Relaxed structures from a DFT study of an N dangling bond (backed by two Si and one Al) near the interface of Si3N4 on the polar faces of Al0.25Ga0.75N

They can include metastable forms and reference structures, such as a clean host or a free molecule. Learned potentials proposed many of the starting structures, and made any amorphous part.

A reaction's end (Al20Ga55H23N146Si50), relaxed in r2SCAN:
294
Lattice="11.4786 0 0 -0.4415 11.4701 0 -0.3003 -0.2072 23.7841" pbc="T T T"
H 7.26 10.315 0.021
N 10.193 1.193 0.479
N 0.038 6.622 0.544
N 9.171 4.399 0.686
N 6.986 1.973 0.787
N 3.828 2.707 0.84
N 0.746 3.514 0.843
N 6.086 5.018 0.773
N 2.122 8.889 0.838
N 10.559 9.672 0.818
N 4.3 11.072 0.782
N 1.632 0.409 0.95
N 3.098 5.796 0.948
N 8.299 7.361 0.919
N 5.239 8.033 0.909
N 7.463 10.415 1.006
Ga 8.738 2.49 1.242
Ga 10.136 7.848 1.326
Al 9.245 10.96 1.308
Ga 6.531 0.27 1.425
Ga 3.356 0.886 1.439
Al 0.401 1.671 1.356
Ga 5.684 3.18 1.399
Ga 10.948 4.864 1.401
Ga 7.831 5.562 1.447
Al 4.76 6.26 1.45
Ga 1.788 7.039 1.371
Al 0.836 10.179 1.409
Ga 2.575 4.088 1.458
Ga 6.983 8.624 1.538
Ga 3.898 9.322 1.493
N 9.224 10.928 3.228
N 0.356 1.745 3.274
N 8.786 2.505 3.253
N 10.962 4.835 3.313
N 10.1 7.831 3.287
N 0.859 10.066 3.322
N 6.524 0.197 3.374
N 3.489 0.945 3.388
N 5.658 3.31 3.36
N 2.575 4.045 3.406
N 7.822 5.535 3.37
N 4.822 6.318 3.372
N 1.734 7.1 3.37
N 6.945 8.603 3.447
N 3.895 9.311 3.42
Ga 1.682 0.435 3.918
Ga 10.093 1.232 3.937
Ga 6.995 2.004 3.931
Al 3.04 5.817 3.923
Ga 10.543 9.637 3.921
Ga 3.9 2.743 3.992
Ga 0.804 3.509 3.965
Ga 9.2 4.275 3.952
Al 6.084 5.045 3.974
Ga -0.035 6.599 3.988
Ga 8.33 7.331 3.971
Al 5.214 8.067 4.01
Al 2.135 8.843 3.991
Ga 7.452 10.424 3.964
Ga 4.341 11.133 4.034
N 2.997 5.828 5.85
N 1.694 0.449 5.896
N 10.092 1.218 5.891
N 6.985 1.947 5.905
N 3.894 2.737 5.939
N 0.777 3.535 5.921
N 9.252 4.287 5.903
N 6.104 5.028 5.86
N -0.031 6.546 5.939
N 8.334 7.346 5.906
N 5.19 8.116 5.888
N 2.163 8.837 5.892
N 10.531 9.637 5.872
N 7.42 10.444 5.917
N 4.368 11.118 5.991
Al 6.549 0.203 6.531
Ga 0.379 1.731 6.548
Ga 8.758 2.488 6.516
Ga 5.669 3.247 6.54
Ga 2.57 4.04 6.531
Al 10.983 4.791 6.522
Ga 7.872 5.545 6.495
Ga 4.772 6.306 6.517
Al 1.721 7.08 6.49
Ga 10.111 7.858 6.525
Ga 6.976 8.63 6.496
Al 3.892 9.35 6.517
Ga 0.827 10.126 6.534
Ga 9.21 10.904 6.532
Ga 3.454 0.952 6.569
N 6.542 0.206 8.441
N 10.996 4.777 8.418
N 7.826 5.539 8.429
N 1.73 7.078 8.379
N 6.946 8.611 8.438
N 3.921 9.31 8.405
N 0.409 1.695 8.517
N 8.752 2.491 8.462
N 5.632 3.269 8.503
N 2.619 3.99 8.498
N 4.828 6.299 8.472
N 10.104 7.891 8.466
N 0.838 10.168 8.502
N 9.214 10.903 8.483
N 3.425 0.983 8.553
Ga 9.202 4.305 9.028
Ga -0.035 6.59 9.03
Ga 8.313 7.344 9.012
Al 5.225 8.073 9.027
Al 1.69 0.431 9.126
Ga 10.084 1.222 9.104
Ga 6.979 1.99 9.109
Al 3.909 2.75 9.117
Ga 0.844 3.507 9.139
Al 6.107 5.023 9.058
Ga 3.026 5.805 9.103
Ga 2.151 8.841 9.108
Ga 7.436 10.387 9.071
Ga 4.326 11.096 9.052
Ga 10.552 9.67 9.174
N 9.201 4.308 10.947
N 6.129 4.99 10.942
N -0.012 6.633 10.949
N 8.341 7.369 10.918
N 5.219 8.074 10.899
N 1.655 0.421 11.046
N 10.071 1.281 11.049
N 2.974 5.827 11.048
N 7.44 10.396 11.031
N 4.292 11.01 11.018
N 7.042 1.967 11.099
N 3.922 2.731 11.052
N 0.828 3.481 11.141
N 2.165 8.797 11.063
N 10.538 9.732 11.19
Ga 3.458 0.908 11.487
Ga 10.974 4.861 11.533
Ga 6.496 0.154 11.555
Al 0.35 1.695 11.647
Al 8.804 2.577 11.578
Ga 7.857 5.612 11.586
Ga 4.793 6.274 11.586
Ga 10.091 7.876 11.608
Ga 6.981 8.579 11.566
Ga 5.7 3.25 11.716
Al 1.677 7.06 11.697
Al 3.915 9.194 11.664
Ga 2.61 4.057 11.818
Ga 0.899 10.07 11.836
Ga 9.133 11.009 11.75
H 0.271 1.462 13.222
H 3.303 0.351 13.254
N 6.111 -0.108 13.444
N 9.001 2.954 13.37
H 2.498 11.123 13.378
H 4.313 1.548 13.545
N 10.811 5.212 13.456
N 8.088 5.771 13.492
N 5.059 6.134 13.463
N 9.981 7.824 13.501
N 6.968 8.31 13.453
N 4.014 8.654 13.493
H 4.981 10.602 13.506
N 1.391 7.16 13.555
N 3.003 4.269 13.675
N 9.034 -0.011 13.805
N 5.721 3.319 13.758
N 1.502 9.805 13.808
H 0.004 4.549 13.876
Si 9.173 4.577 13.929
H 6.663 3.651 13.981
Si 8.374 7.423 14.008
Si 5.414 7.7 14.022
Si -0.208 6.86 14.123
Si 4.614 4.703 14.225
H 0.467 2.64 14.301
Si 2.461 8.351 14.275
H 9.346 10.966 14.345
Si 5.516 1.422 14.422
Si 8.855 1.73 14.536
Si 6.996 11.173 14.546
N 7.243 1.386 15.027
N 0.573 3.38 15.005
Si 2.2 3.897 15.128
Si 0.858 10.568 15.133
N 1.534 0.773 15.391
N 9.211 4.316 15.595
N 10.642 10.646 15.552
N 3.385 2.725 15.726
N 5.671 7.677 15.746
N 8.453 7.849 15.72
N 4.673 0.449 15.801
N 10.096 1.834 15.763
N 6.603 10.183 15.832
N -0.391 6.792 15.876
Si 10.627 3.454 16.023
N 4.705 4.847 15.968
N 2.807 8.047 16.004
Si -0.101 0.806 16.148
Si 3.036 1.16 16.165
H 9.045 5.105 16.206
N 1.949 5.249 16.254
Si 7.023 8.574 16.307
Si 4.364 7.934 16.749
Si 9.794 7.577 16.755
N 1.253 9.991 16.762
Si 5.251 10.856 16.802
H 6.418 2.063 16.936
Si 4.543 3.353 16.852
Si 0.498 5.752 17.006
Si 3.439 5.4 17.066
Si -0.391 10.193 17.173
N 4.233 9.571 17.415
N 11.072 4.203 17.47
Si 2.497 9.147 17.451
N 5.703 2.373 17.596
H 6.801 6.04 17.701
N 2.584 1.348 17.805
N 10.275 8.91 17.808
N -0.154 0.315 17.875
N 9.391 6.425 17.948
N 6.854 0.122 18.047
N 4.046 6.708 17.965
N 7.075 8.755 18.023
N 3.49 4.005 18.068
H 2.018 0.617 18.209
N 0.599 6.742 18.448
H 8.73 2.135 18.529
Si 7.92 5.986 18.656
Si 7.365 10.352 18.745
Si 2.665 2.732 18.801
Si 10.056 3.881 18.908
Si 5.918 1.275 19.023
N 9.634 2.201 18.988
N 8.347 4.421 19.203
Si 10.561 6.505 19.229
N 2.098 8.841 19.199
Si 10.351 0.68 19.288
N 8.97 10.666 19.376
Si 10.1 9.288 19.512
Si 6.493 8.117 19.584
Si 4.265 6.277 19.683
N 4.976 -0.063 19.823
N 1.287 3.021 19.829
Si 1.598 7.263 19.801
N 10.922 4.971 19.938
N 3.798 2.303 19.996
N 5.418 4.902 20.031
N 2.556 5.854 20.138
N 7.492 6.853 20.113
N 4.888 7.918 20.144
N 6.392 2.475 20.246
N 9.896 7.76 20.183
N 6.633 9.747 20.184
Si 7.102 4.044 20.302
N 2.135 0.312 20.374
Si 1.711 10.055 20.442
Si 1.117 4.648 20.474
N -0.036 9.882 20.464
Si 4.886 3.369 20.621
Si 3.767 0.739 20.658
Si 4.776 9.731 20.665
Si 1.121 1.591 20.914
N 10.98 0.93 21.007
H -0.395 10.697 20.978
Si 8.689 7.365 21.331
N 0.7 7.363 21.427
H 0.159 8.227 21.386
N 3.132 9.871 21.539
Si 7.255 10.087 21.78
N 8.361 0.278 22.023
N 7.342 4.318 22.044
N 0.768 4.822 22.189
N 9.541 6.022 22.226
N 8.203 8.74 22.186
N 4.065 0.937 22.339
N 4.501 3.644 22.279
N 5.526 10.142 22.272
H 7.555 0.825 22.351
Si 9.801 1.251 22.378
N 1.661 2.289 22.403
N 10.101 3.03 22.386
H 5.467 6.139 22.405
Si -0.167 6.235 22.505
Si 8.952 4.399 22.694
Si 5.759 4.747 22.802
Si 4.043 10.822 22.815
Si 3.416 2.408 22.902
Si 0.364 3.343 22.902
H 1.898 8.662 23.601
H 10.206 9.442 23.577
H 7.941 7.31 23.691
H 4.967 7.884 23.672

A reaction's end (Al20Ga55H23N146Si50), relaxed in HSE06:
294
Lattice="11.4786 0 0 -0.4415 11.4701 0 -0.3003 -0.2072 23.7841" pbc="T T T"
H 7.312 10.323 0.022
N 10.199 1.202 0.478
N 0.039 6.632 0.534
N 9.173 4.409 0.679
N 6.993 1.983 0.803
N 3.831 2.717 0.831
N 0.75 3.524 0.837
N 6.089 5.028 0.761
N 2.125 8.903 0.848
N 10.566 9.684 0.831
N 4.306 11.078 0.773
N 8.308 7.376 0.921
N 5.246 8.045 0.915
N 1.638 0.419 0.961
N 3.1 5.81 0.964
N 7.476 10.424 1.011
Ga 8.746 2.5 1.245
Ga 10.143 7.861 1.335
Al 9.256 10.973 1.324
Ga 6.54 0.276 1.422
Ga 3.365 0.896 1.437
Al 0.407 1.681 1.359
Ga 5.687 3.194 1.395
Ga 10.952 4.875 1.393
Ga 7.834 5.576 1.439
Ga 1.788 7.054 1.373
Al 0.842 10.193 1.427
Ga 2.579 4.098 1.456
Al 4.765 6.272 1.451
Ga 6.99 8.634 1.544
Ga 3.903 9.332 1.498
N 9.235 10.943 3.24
N 0.364 1.762 3.275
N 8.799 2.521 3.253
N 10.969 4.853 3.308
N 10.108 7.847 3.296
N 0.867 10.082 3.334
N 6.532 0.21 3.371
N 3.499 0.961 3.385
N 5.666 3.328 3.355
N 2.579 4.061 3.405
N 7.83 5.553 3.364
N 4.831 6.335 3.373
N 1.737 7.12 3.372
N 3.902 9.327 3.423
N 6.953 8.619 3.452
Ga 1.692 0.453 3.919
Ga 10.104 1.249 3.944
Ga 7.004 2.019 3.923
Ga 9.208 4.293 3.949
Al 3.046 5.837 3.918
Ga 10.554 9.652 3.935
Ga 3.908 2.762 3.987
Ga 0.807 3.527 3.965
Al 6.093 5.063 3.972
Ga -0.028 6.613 3.993
Ga 8.336 7.348 3.976
Al 5.221 8.085 4.013
Al 2.144 8.86 4
Ga 7.46 10.44 3.968
Ga 4.35 11.15 4.036
N 3.006 5.854 5.848
N 1.703 0.468 5.896
N 10.108 1.235 5.897
N 6.999 1.968 5.896
N 3.903 2.76 5.93
N 0.782 3.55 5.922
N 9.261 4.309 5.899
N 6.115 5.054 5.857
N -0.023 6.567 5.944
N 8.344 7.369 5.912
N 5.2 8.139 5.892
N 2.171 8.862 5.902
N 10.547 9.659 5.887
N 7.433 10.462 5.92
N 4.377 11.139 5.988
Al 6.561 0.223 6.524
Ga 8.772 2.507 6.51
Ga 5.679 3.269 6.525
Ga 2.576 4.063 6.518
Al 10.991 4.81 6.524
Ga 7.883 5.567 6.495
Ga 4.781 6.331 6.514
Al 1.73 7.104 6.494
Ga 10.121 7.881 6.535
Ga 6.983 8.652 6.504
Al 3.902 9.372 6.523
Ga 9.221 10.925 6.542
Ga 3.461 0.976 6.563
Ga 0.396 1.744 6.562
Ga 0.841 10.156 6.556
N 6.558 0.229 8.426
N 11.003 4.799 8.419
N 7.84 5.564 8.429
N 1.735 7.111 8.386
N 6.953 8.635 8.448
N 3.93 9.34 8.414
N 3.435 1.018 8.53
N 0.433 1.706 8.539
N 8.773 2.511 8.452
N 5.647 3.299 8.482
N 2.62 4.022 8.478
N 4.836 6.33 8.474
N 10.114 7.92 8.477
N 0.858 10.204 8.536
N 9.225 10.924 8.493
Ga 9.209 4.32 9.027
Al 6.119 5.048 9.044
Ga -0.03 6.612 9.027
Ga 8.321 7.369 9.018
Al 5.23 8.104 9.036
Ga 4.333 11.147 9.042
Ga 10.099 1.243 9.111
Ga 6.994 2.013 9.085
Al 3.914 2.782 9.088
Ga 0.854 3.526 9.132
Ga 3.032 5.828 9.089
Ga 2.167 8.869 9.124
Ga 7.442 10.415 9.08
Al 1.735 0.464 9.181
Ga 10.567 9.702 9.193
N 9.205 4.321 10.95
N 6.142 5.023 10.933
N 8.347 7.392 10.925
N 5.21 8.107 10.926
N 3.926 2.806 10.991
N 2.974 5.854 11.034
N -0.012 6.65 10.951
N 7.45 10.412 11.04
N 4.296 11.073 10.973
N 1.728 0.464 11.136
N 10.085 1.3 11.055
N 7.053 1.997 11.052
N 0.831 3.506 11.128
N 2.186 8.82 11.1
N 10.559 9.763 11.213
Ga 10.974 4.872 11.528
Ga 6.499 0.179 11.57
Ga 3.539 1.011 11.638
Al 8.8 2.586 11.576
Ga 5.7 3.262 11.639
Ga 7.871 5.63 11.58
Ga 4.792 6.285 11.556
Ga 10.1 7.904 11.608
Ga 6.985 8.603 11.574
Al 3.934 9.293 11.631
Al 0.366 1.722 11.658
Al 1.676 7.071 11.682
Ga 2.61 4.078 11.783
Ga 9.135 11.037 11.769
Ga 0.924 10.103 11.879
H 0.237 1.516 13.231
H 3.631 11.002 13.242
H 4.055 1.404 13.293
N 6.106 -0.004 13.389
N 8.942 2.942 13.381
N 5.013 6.086 13.448
H 2.923 10.778 13.367
N 10.787 5.185 13.454
N 8.075 5.762 13.495
N 9.983 7.802 13.497
N 6.964 8.259 13.456
N 1.389 7.086 13.552
N 4.031 8.63 13.584
N 5.612 3.194 13.714
N 2.951 4.261 13.658
N 9.005 0.005 13.811
H -0.026 4.521 13.877
Si 9.146 4.558 13.929
N 1.437 9.715 13.86
H 6.568 3.454 13.968
Si 8.385 7.403 14.01
H 4.25 9.534 14.02
Si -0.228 6.82 14.117
Si 5.478 7.586 14.05
Si 4.555 4.641 14.209
H 0.439 2.637 14.31
Si 2.346 8.282 14.339
Si 5.519 1.357 14.352
H 9.293 10.984 14.371
Si 6.93 11.207 14.489
Si 8.808 1.729 14.569
N 0.547 3.375 15.015
N 7.215 1.396 15.115
Si 2.168 3.896 15.123
Si 0.841 10.557 15.145
N 1.509 0.765 15.373
N 9.196 4.313 15.596
N 10.628 10.643 15.567
N 4.63 0.447 15.738
N 3.354 2.723 15.698
N 8.45 7.851 15.716
N 10.079 1.834 15.769
N 5.673 7.643 15.761
N 6.564 10.175 15.778
N 4.685 4.82 15.944
N -0.4 6.783 15.87
Si 10.605 3.451 16.027
N 2.782 8.025 16.027
Si -0.12 0.803 16.142
Si 3.008 1.159 16.135
H 9.031 5.102 16.204
N 1.934 5.242 16.256
Si 7.017 8.589 16.287
Si 4.516 3.326 16.832
Si 9.791 7.578 16.753
Si 4.356 7.922 16.755
N 1.247 10.001 16.777
Si 5.244 10.865 16.758
H 6.375 2.02 16.896
Si 0.479 5.742 17.009
Si 3.429 5.382 17.057
Si -0.399 10.201 17.184
N 4.219 9.571 17.373
N 11.053 4.207 17.47
Si 2.487 9.149 17.457
N 5.665 2.334 17.566
H 6.798 6.049 17.7
N 2.574 1.347 17.782
N 10.272 8.907 17.807
N -0.161 0.322 17.875
N 9.39 6.426 17.947
N 6.825 0.112 18.024
N 4.044 6.69 17.955
N 7.065 8.767 18.004
N 3.485 3.992 18.056
H 2.016 0.612 18.189
N 0.592 6.741 18.442
H 8.724 2.144 18.543
Si 7.919 5.991 18.653
Si 7.35 10.358 18.728
Si 2.661 2.72 18.793
Si 10.05 3.888 18.909
Si 5.89 1.272 19
N 9.632 2.209 18.992
N 8.344 4.428 19.202
Si 10.557 6.51 19.23
N 2.1 8.836 19.196
Si 10.346 0.685 19.288
N 8.959 10.671 19.362
Si 10.088 9.292 19.504
Si 6.488 8.123 19.567
Si 4.262 6.274 19.674
N 4.968 -0.07 19.812
N 1.289 3.024 19.825
Si 1.592 7.257 19.792
N 10.922 4.975 19.935
N 3.799 2.289 19.981
N 5.413 4.902 20.029
N 2.552 5.853 20.128
N 7.486 6.86 20.102
N 4.882 7.923 20.121
N 6.383 2.48 20.215
N 9.887 7.766 20.18
N 6.627 9.751 20.17
Si 7.094 4.048 20.293
N 2.128 0.312 20.363
N -0.04 9.885 20.446
Si 1.707 10.056 20.431
Si 1.116 4.652 20.468
Si 4.882 3.362 20.607
Si 3.761 0.727 20.655
Si 4.773 9.738 20.653
Si 1.12 1.595 20.908
N 10.98 0.931 21.006
H -0.393 10.702 20.957
Si 8.678 7.367 21.324
N 0.688 7.358 21.403
H 0.143 8.217 21.352
N 3.131 9.885 21.525
Si 7.252 10.087 21.767
N 8.368 0.27 22.029
N 7.34 4.315 22.032
N 0.764 4.824 22.183
N 9.535 6.024 22.218
N 8.188 8.737 22.178
H 7.563 0.819 22.347
N 4.059 0.937 22.333
N 4.502 3.639 22.266
N 5.523 10.145 22.256
Si 9.805 1.25 22.382
N 1.66 2.293 22.396
N 10.101 3.029 22.387
H 5.458 6.135 22.389
Si -0.176 6.234 22.494
Si 8.951 4.399 22.688
Si 5.757 4.745 22.788
Si 4.046 10.826 22.806
Si 3.415 2.41 22.894
Si 0.362 3.345 22.897
H 1.894 8.687 23.612
H 10.221 9.462 23.593
H 7.955 7.335 23.696
H 4.976 7.893 23.68

A reaction's end (Al20Ga55H23N146Si50), relaxed in HSE06:
294
Lattice="11.4786 0 0 -0.4415 11.4701 0 -0.3003 -0.2072 23.7841" pbc="T T T"
H 7.312 10.325 0.024
N 10.199 1.202 0.48
N 0.039 6.633 0.536
N 9.173 4.409 0.681
N 6.994 1.983 0.805
N 3.831 2.717 0.833
N 0.751 3.524 0.839
N 6.089 5.029 0.762
N 2.125 8.904 0.849
N 10.566 9.685 0.832
N 4.307 11.079 0.775
N 8.308 7.376 0.922
N 5.246 8.046 0.916
N 1.639 0.42 0.963
N 3.101 5.81 0.965
N 7.476 10.425 1.013
Ga 8.746 2.501 1.247
Ga 10.143 7.861 1.337
Al 9.256 10.973 1.326
Ga 6.54 0.277 1.424
Ga 3.366 0.897 1.439
Al 0.408 1.682 1.36
Ga 5.688 3.195 1.396
Ga 10.952 4.875 1.395
Ga 7.834 5.577 1.44
Ga 1.788 7.055 1.375
Al 0.842 10.194 1.429
Ga 2.58 4.098 1.458
Al 4.766 6.272 1.453
Ga 6.99 8.635 1.545
Ga 3.903 9.333 1.499
N 9.235 10.943 3.242
N 0.364 1.762 3.277
N 8.799 2.521 3.255
N 10.969 4.853 3.309
N 10.108 7.848 3.297
N 0.867 10.083 3.336
N 6.532 0.21 3.373
N 3.499 0.962 3.387
N 5.666 3.329 3.357
N 2.579 4.061 3.407
N 7.831 5.554 3.365
N 4.831 6.336 3.374
N 1.737 7.12 3.373
N 3.902 9.328 3.425
N 6.954 8.619 3.453
Ga 1.693 0.453 3.921
Ga 10.105 1.249 3.946
Ga 7.004 2.02 3.925
Al 3.046 5.837 3.919
Ga 10.554 9.653 3.937
Ga 3.909 2.763 3.989
Ga 0.808 3.527 3.967
Ga 9.208 4.294 3.95
Al 6.094 5.064 3.974
Ga -0.028 6.614 3.995
Ga 8.336 7.348 3.978
Al 5.221 8.085 4.015
Al 2.144 8.861 4.002
Ga 7.46 10.44 3.97
Ga 4.351 11.15 4.038
N 3.006 5.855 5.85
N 1.703 0.469 5.898
N 10.109 1.236 5.899
N 6.999 1.969 5.897
N 3.903 2.761 5.932
N 0.782 3.551 5.924
N 9.261 4.309 5.901
N 6.116 5.055 5.859
N -0.023 6.567 5.946
N 8.344 7.37 5.914
N 5.2 8.139 5.894
N 2.171 8.863 5.904
N 10.547 9.659 5.889
N 7.434 10.462 5.921
N 4.377 11.14 5.99
Al 6.562 0.224 6.526
Ga 8.773 2.508 6.512
Ga 5.68 3.269 6.527
Ga 2.577 4.063 6.52
Al 10.992 4.81 6.525
Ga 7.883 5.568 6.497
Ga 4.782 6.331 6.516
Al 1.73 7.105 6.496
Ga 10.121 7.882 6.537
Ga 6.984 8.652 6.506
Al 3.903 9.373 6.525
Ga 9.221 10.925 6.544
Ga 3.461 0.976 6.565
Ga 0.396 1.745 6.564
Ga 0.842 10.156 6.558
N 6.559 0.229 8.428
N 11.003 4.8 8.421
N 7.841 5.565 8.431
N 1.736 7.111 8.388
N 3.931 9.341 8.416
N 3.436 1.018 8.532
N 0.433 1.707 8.54
N 8.773 2.512 8.454
N 5.647 3.299 8.484
N 2.62 4.023 8.48
N 4.837 6.331 8.476
N 10.115 7.921 8.479
N 6.953 8.635 8.45
N 0.859 10.205 8.538
N 9.226 10.924 8.495
Ga 9.21 4.32 9.029
Al 6.12 5.049 9.047
Ga -0.03 6.613 9.03
Ga 8.322 7.37 9.02
Al 5.23 8.105 9.037
Ga 4.334 11.147 9.044
Ga 10.1 1.244 9.114
Ga 6.995 2.014 9.087
Al 3.915 2.783 9.091
Ga 0.855 3.527 9.133
Ga 3.032 5.829 9.091
Ga 2.168 8.87 9.126
Ga 7.443 10.415 9.082
Al 1.735 0.465 9.183
Ga 10.567 9.702 9.195
N 6.142 5.024 10.935
N 8.348 7.392 10.927
N 5.21 8.108 10.928
N 3.927 2.807 10.993
N 9.206 4.322 10.952
N 2.975 5.855 11.036
N -0.011 6.651 10.953
N 7.451 10.413 11.041
N 4.297 11.073 10.976
N 1.729 0.464 11.138
N 10.085 1.301 11.057
N 7.053 1.998 11.055
N 0.831 3.507 11.13
N 2.187 8.821 11.102
N 10.559 9.763 11.215
Ga 10.975 4.873 11.53
Ga 6.5 0.179 11.572
Ga 3.54 1.011 11.639
Al 8.8 2.587 11.578
Ga 5.701 3.263 11.642
Ga 7.871 5.63 11.582
Ga 4.793 6.285 11.558
Ga 10.1 7.904 11.61
Ga 6.986 8.604 11.576
Al 3.934 9.294 11.633
Al 0.366 1.723 11.66
Al 1.677 7.072 11.684
Ga 2.61 4.079 11.785
Ga 9.136 11.038 11.771
Ga 0.925 10.104 11.882
H 0.238 1.516 13.233
H 3.628 11.005 13.246
H 4.059 1.406 13.296
N 6.106 -0.004 13.391
N 8.943 2.943 13.383
H 2.92 10.78 13.368
N 10.788 5.186 13.456
N 8.075 5.763 13.497
N 5.013 6.087 13.451
N 9.984 7.802 13.499
N 6.965 8.26 13.458
N 1.389 7.087 13.554
N 4.032 8.632 13.587
N 5.613 3.196 13.716
N 2.952 4.261 13.66
N 9.006 0.006 13.813
H -0.026 4.521 13.879
Si 9.147 4.558 13.931
N 1.436 9.715 13.862
H 6.569 3.457 13.97
Si 8.386 7.403 14.012
H 4.25 9.537 14.022
Si -0.228 6.821 14.119
Si 5.478 7.587 14.053
Si 4.555 4.642 14.211
H 0.44 2.638 14.312
Si 2.347 8.283 14.341
Si 5.518 1.357 14.353
H 9.294 10.984 14.373
Si 6.93 11.208 14.491
Si 8.808 1.73 14.571
N 0.548 3.375 15.017
N 7.214 1.396 15.117
Si 2.168 3.896 15.125
Si 0.841 10.557 15.148
N 1.508 0.765 15.375
N 9.196 4.314 15.598
N 10.628 10.644 15.57
N 4.63 0.447 15.74
N 3.354 2.723 15.7
N 8.45 7.851 15.718
N 10.079 1.835 15.771
N 5.673 7.644 15.764
N 6.564 10.176 15.78
N 4.685 4.821 15.946
N -0.399 6.783 15.872
Si 10.605 3.452 16.028
N 2.782 8.026 16.029
Si -0.12 0.803 16.145
Si 3.008 1.159 16.137
H 9.031 5.103 16.206
N 1.934 5.242 16.258
Si 7.018 8.59 16.289
Si 4.516 3.326 16.834
Si 9.791 7.578 16.755
Si 4.357 7.923 16.757
N 1.247 10.001 16.779
Si 5.244 10.865 16.76
H 6.374 2.019 16.898
Si 0.479 5.743 17.011
Si 3.43 5.383 17.059
Si -0.399 10.201 17.186
N 4.219 9.572 17.376
N 11.054 4.207 17.472
Si 2.487 9.15 17.459
N 5.666 2.335 17.567
H 6.799 6.049 17.7
N 2.575 1.347 17.784
N 10.272 8.907 17.809
N -0.161 0.322 17.878
N 9.39 6.426 17.948
N 6.825 0.113 18.026
N 4.044 6.691 17.957
N 7.065 8.767 18.006
N 3.485 3.992 18.058
H 2.017 0.611 18.19
N 0.592 6.742 18.444
H 8.722 2.145 18.549
Si 7.919 5.991 18.654
Si 7.35 10.358 18.73
Si 2.661 2.72 18.795
Si 10.05 3.888 18.91
Si 5.89 1.273 19.002
N 9.632 2.209 18.994
N 8.344 4.429 19.203
Si 10.557 6.51 19.232
N 2.1 8.836 19.198
Si 10.346 0.686 19.291
N 8.959 10.672 19.364
Si 10.088 9.292 19.506
Si 6.488 8.123 19.569
Si 4.262 6.274 19.675
N 4.968 -0.07 19.814
N 1.289 3.024 19.827
Si 1.592 7.257 19.793
N 10.922 4.975 19.936
N 3.8 2.289 19.982
N 5.413 4.902 20.03
N 2.552 5.853 20.129
N 7.486 6.86 20.104
N 4.882 7.923 20.123
N 6.383 2.481 20.216
N 9.886 7.766 20.182
N 6.627 9.751 20.172
Si 7.094 4.049 20.294
N 2.128 0.313 20.365
N -0.04 9.886 20.448
Si 1.707 10.056 20.433
Si 1.116 4.652 20.469
Si 4.883 3.362 20.609
Si 3.761 0.727 20.657
Si 4.773 9.738 20.655
Si 1.12 1.596 20.91
N 10.98 0.931 21.008
H -0.393 10.703 20.959
Si 8.678 7.367 21.325
N 0.688 7.358 21.405
H 0.142 8.217 21.354
N 3.132 9.886 21.527
Si 7.252 10.087 21.769
N 8.368 0.27 22.031
N 7.34 4.315 22.034
N 0.764 4.824 22.184
N 9.535 6.024 22.219
N 8.188 8.736 22.18
N 4.059 0.937 22.335
N 4.502 3.639 22.267
N 5.524 10.145 22.258
H 7.563 0.818 22.351
Si 9.805 1.25 22.384
N 1.66 2.294 22.398
N 10.101 3.03 22.389
H 5.458 6.136 22.391
Si -0.176 6.235 22.495
Si 8.951 4.4 22.69
Si 5.757 4.746 22.79
Si 4.046 10.826 22.808
Si 3.415 2.41 22.895
Si 0.362 3.346 22.899
H 1.894 8.688 23.613
H 10.222 9.462 23.594
H 7.956 7.337 23.697
H 4.976 7.893 23.682
